Relaxed structures: Fm-3m K2Se(110) on P-4m2 CdZnTe2(100) [zincblende (110)]

2 cells of K2Se(110) on 3 of CdZnTe2(100), with [001] along [011]; the film is strained by +2.3% and +0.5% in the plane and −1.0% along its normal. The learned potential PET-MAD placed the film on the substrate, for up to three pairs of terminations. DFT then relaxed up to 6 Å on each side of the interface, with the rest of the substrate held and the rest of the film rigid, and the same atoms of each slab alone.

The interface (15 Cd, 28 K, 14 Se, 30 Te and 15 Zn atoms), relaxed in r2SCAN+rVV10:
102
Lattice="4.4305 6.3806 0 -8.861 6.3806 0 0 0 51.84" pbc="T T F"
Te -2.219 4.465 6.799
Te 2.211 4.465 6.799
Te -2.219 10.846 6.799
Cd -4.434 5.92 7.518
Cd -0.004 5.92 7.518
Cd -4.434 12.3 7.518
Zn -2.218 3.23 9.105
Zn 2.213 3.23 9.105
Zn -2.218 9.61 9.105
Te -0.003 1.747 9.164
Te -4.434 8.128 9.164
Te -0.003 8.128 9.164
Cd 0 0 11.368
Te -2.215 4.653 11.368
Te 2.215 4.653 11.368
Cd -4.43 6.381 11.368
Cd 0 6.381 11.368
Te -2.215 11.034 11.368
Te 0 1.727 13.583
Zn -2.215 3.19 13.583
Zn 2.215 3.19 13.583
Te -4.431 8.108 13.583
Te 0 8.108 13.583
Zn -2.215 9.571 13.583
Cd 0 0 15.799
Te -2.215 4.653 15.799
Te 2.215 4.653 15.799
Cd -4.43 6.381 15.799
Cd 0 6.381 15.799
Te -2.215 11.034 15.799
Te 0 1.727 18.014
Zn -2.215 3.19 18.014
Zn 2.215 3.19 18.014
Te -4.431 8.108 18.014
Te 0 8.108 18.014
Zn -2.215 9.571 18.014
Cd 0 0 20.229
Te -2.215 4.653 20.229
Te 2.215 4.653 20.229
Cd -4.43 6.381 20.229
Cd 0 6.381 20.229
Te -2.215 11.034 20.229
Te -0.049 8.178 22.34
Zn -2.206 3.137 22.37
Te -4.424 8.078 22.448
Zn -6.61 9.555 22.436
Te 0.028 1.704 22.504
Zn -2.279 9.654 22.547
Cd 0.102 6.198 24.281
Te -2.294 4.755 24.472
Te 2.355 4.658 24.621
Cd -4.647 6.395 24.68
Cd 0.073 0.122 24.871
Te -2.294 10.926 24.922
Zn -2.197 2.698 25.992
Te 0.083 7.807 26.531
Te -4.606 7.976 26.967
Te 0.012 1.959 27.114
Zn 2.311 3.557 27.065
Zn -2.179 9.033 27.119
K -0.806 5.138 28.522
K -6.93 5.889 28.673
Se 2.425 5.035 28.988
K 1.506 8.227 29.438
Se -1.649 9.265 29.466
K -4.688 9.101 30.03
K -0.584 0.461 31.626
Se -1.768 3.783 31.744
K -2.665 6.952 31.684
K 1.374 3.698 31.802
Se -6.216 7.026 31.858
K -4.976 4.084 32.038
K -2.861 2.152 34.434
K -7.291 5.342 34.434
K -0.649 5.371 34.434
Se 2.677 5.359 34.437
Se -1.754 8.549 34.437
K -5.079 8.561 34.434
K -0.648 0.585 37.108
K 1.57 3.747 37.108
K -5.079 3.776 37.108
Se -1.754 3.764 37.11
K -2.861 6.937 37.108
Se -6.184 6.954 37.11
K -2.861 2.152 39.781
K -7.291 5.342 39.781
K -0.649 5.371 39.781
Se 2.677 5.359 39.783
Se -1.754 8.549 39.783
K -5.079 8.561 39.781
K -0.638 0.6 42.399
K 1.562 3.735 42.394
K -5.069 3.791 42.399
K -2.868 6.925 42.394
Se -1.757 3.764 42.526
Se -6.188 6.954 42.526
Se 2.678 5.353 44.932
Se -1.752 8.543 44.932
K -0.565 5.501 45.076
K 1.489 8.397 45.074
K -4.996 8.692 45.076
K -2.941 11.588 45.074

The strained slab of Fm-3m K2Se(110) alone (28 K and 14 Se atoms), relaxed in r2SCAN+rVV10:
42
Lattice="4.4305 6.3806 0 -8.861 6.3806 0 0 0 30.24" pbc="T T F"
K -0.573 5.495 7.151
K 1.48 8.39 7.165
K -5.001 8.688 7.161
K -2.948 11.582 7.158
Se 2.673 5.349 7.297
Se -1.757 8.538 7.3
Se -1.76 3.757 9.713
Se -6.191 6.947 9.712
K -0.639 0.597 9.829
K 1.553 3.725 9.835
K -5.071 3.788 9.832
K -2.877 6.917 9.836
K -2.866 2.147 12.447
K -7.296 5.337 12.447
K -0.654 5.366 12.447
Se 2.671 5.354 12.449
Se -1.759 8.544 12.449
K -5.084 8.556 12.447
K -0.654 0.58 15.12
K 1.565 3.742 15.12
K -5.084 3.771 15.12
Se -1.759 3.758 15.123
Se -6.189 6.949 15.123
K -2.866 6.932 15.12
K -2.866 2.147 17.794
K -7.296 5.337 17.794
K -0.654 5.366 17.794
Se 2.671 5.354 17.796
Se -1.759 8.544 17.796
K -5.084 8.556 17.794
K -0.643 0.595 20.412
K 1.557 3.729 20.407
K -5.074 3.785 20.412
K -2.873 6.92 20.407
Se -1.762 3.759 20.539
Se -6.193 6.949 20.539
Se 2.673 5.348 22.944
Se -1.757 8.538 22.944
K -0.57 5.496 23.089
K 1.484 8.392 23.086
K -5.001 8.687 23.089
K -2.946 11.582 23.086

The interface (15 Cd, 28 K, 14 Se, 30 Te and 15 Zn atoms), relaxed in r2SCAN+rVV10:
102
Lattice="4.4305 6.3806 0 -8.861 6.3806 0 0 0 51.84" pbc="T T F"
Te -0.002 1.645 6.652
Te -4.432 8.025 6.652
Te -0.002 8.025 6.652
Zn -2.219 2.778 7.441
Zn -6.649 9.159 7.441
Zn -2.218 9.159 7.441
Cd 0.002 0.088 8.996
Cd -4.429 6.468 8.996
Cd 0.001 6.468 8.996
Te -2.216 4.718 9.166
Te 2.215 4.718 9.166
Te -2.216 11.098 9.166
Te 0 1.727 11.321
Zn -2.215 3.19 11.321
Zn 2.215 3.19 11.321
Te -4.431 8.108 11.321
Te 0 8.108 11.321
Zn -2.215 9.571 11.321
Cd 0 0 13.536
Te -2.215 4.653 13.536
Te 2.215 4.653 13.536
Cd -4.43 6.381 13.536
Cd 0 6.381 13.536
Te -2.215 11.034 13.536
Te 0 1.727 15.751
Zn -2.215 3.19 15.751
Zn 2.215 3.19 15.751
Te -4.431 8.108 15.751
Te 0 8.108 15.751
Zn -2.215 9.571 15.751
Cd 0 0 17.966
Te -2.215 4.653 17.966
Te 2.215 4.653 17.966
Cd -4.43 6.381 17.966
Cd 0 6.381 17.966
Te -2.215 11.034 17.966
Te 0 1.727 20.182
Zn -2.215 3.19 20.182
Zn 2.215 3.19 20.182
Te -4.431 8.108 20.182
Te 0 8.108 20.182
Zn -2.215 9.571 20.182
Cd -4.403 6.349 22.344
Te -2.259 11.109 22.279
Te 2.219 4.637 22.384
Te -2.163 4.657 22.433
Cd 0.049 6.39 22.402
Cd -0.065 0.097 22.512
Zn -2.125 9.467 24.299
Te -4.493 8.222 24.475
Zn 2.023 3.226 24.604
Te 0.131 8.147 24.578
Zn -2.117 3.323 24.763
Te -0.061 1.613 24.9
Cd -4.436 5.907 25.888
Te -2.168 10.768 26.509
Te 2.011 4.564 26.836
Te -2.111 4.929 26.954
Cd 0.155 6.781 27.041
Cd -4.416 12.289 27.04
K -2.902 8.185 28.734
K -0.329 2.618 28.892
Se 0.324 8.217 29.253
K -5.094 4.984 29.437
Se -8.253 5.968 29.613
K 1.97 5.68 29.954
K -2.738 3.604 31.81
Se -3.886 6.888 31.839
K -4.788 10.093 31.851
Se 0.522 3.772 32
K -0.719 6.823 32
K -7.102 7.199 32.157
K -0.545 2.091 34.582
K -4.975 5.282 34.582
K 1.667 5.31 34.582
K -2.763 8.501 34.582
Se 0.562 8.489 34.584
Se -3.869 11.679 34.584
K -2.763 3.715 37.255
Se 0.562 3.703 37.258
K -7.194 6.905 37.255
Se -3.869 6.893 37.258
K -0.545 6.877 37.255
K -4.975 10.067 37.255
K -0.545 2.091 39.929
K -4.975 5.282 39.929
K 1.667 5.31 39.929
K -2.763 8.501 39.929
Se 0.562 8.489 39.931
Se -3.869 11.679 39.931
K -2.753 3.73 42.547
K -7.183 6.92 42.547
K -0.552 6.864 42.542
K -4.983 10.055 42.542
Se 0.559 3.703 42.674
Se -3.872 6.894 42.674
Se 0.564 8.483 45.08
Se -3.867 11.673 45.08
K -0.625 1.956 45.221
K -5.056 5.146 45.221
K 1.751 5.441 45.224
K -2.68 8.631 45.224
